Relaxed crystal structures

Zr3Cr2Ga3 (P63/mcm), relaxed in PBEsol:
{"group": "P6_3/mcm", "cell": {"a": 7.755, "c": 5.125}, "sites": [["Cr", "4d", "1/3", "2/3", 0], ["Zr", "6g", 0.2458, 0, 0.25], ["Ga", "6g", 0.5938, 0, 0.25]]}
